Computed properties of Ra2ZnTeO6 (Fm-3m)

The starting structure is a guess, made by putting other elements into another crystal's structure, with its cell estimated from like compounds, by learned potentials and a fit to DFT's volumes.

How was it computed?
We optimised the atoms and lattice with plane-wave r2SCAN in our DFT code, keeping the symmetry. For comparison we relaxed it with the hybrid HSE06 (our DFT code) and PBEsol (VASP).

Computing times, on virtual CPUs of a shared AMD EPYC server
Method | k-points | One run
r2SCAN (our DFT code) | 7×7×7 | 34 s on 1 CPU
PBEsol (VASP) | 7×7×7 | not given
revTPSS (VASP) | 7×7×7 | not given
M11-L (VASP) | 7×7×7 | not given
HISS (our DFT code) | 7×7×7 | 49 s on 8 CPUs
HSE06 (our DFT code) | 7×7×7 | 43 s on 12 CPUs
One run is the wall time to compute the 10-atom cell from scratch, at fixed geometry with those k-points, plus any analysis of its bands, orbitals and charges, which differs between methods.

Spin-orbit coupling is left out of the properties listed below, though the crystal holds Ra and Te.

Where are the atoms?
Cubic, Fm-3m (No. 225), with a = 8.279 Å
O 24e (0, 0, 0.264)
Zn 4a (0, 0, 0)
Te 4b (0, 0, 1/2)
Ra 8c (1/4, 1/4, 1/4)

Zn has 6 O at 2.18 Å; Te has 6 O at 1.96 Å.

What does the calculation predict?
Property | Method and value
Band gap (eV) | r2SCAN gives 1.18, HSE06 gives 2.38, PBEsol gives 0.44
Formation energy (eV/atom) | r2SCAN gives −2.101, HSE06 gives −1.918, PBEsol gives −2.011
Volume per atom (Å³) | r2SCAN gives 14.19, HSE06 gives 14.12, PBEsol gives 14.00
Bulk modulus (GPa) | HSE06 gives 122, PBEsol gives 124
Harmonic-mean electron mass (m_e) | r2SCAN gives 0.201, HSE06 gives 0.228, PBEsol gives 0.140
Shear modulus (GPa) | HSE06 gives 38, PBEsol gives 45

In r2SCAN the gap is direct; the valence edge is mainly O p; the conduction edge is mainly Zn s, Te s and O s. The hybrid HISS in our DFT code disagrees on the band gap, giving 3.64 eV.

What is known of its stability?
At 0 K, r2SCAN finds no imaginary vibration at the zone centre.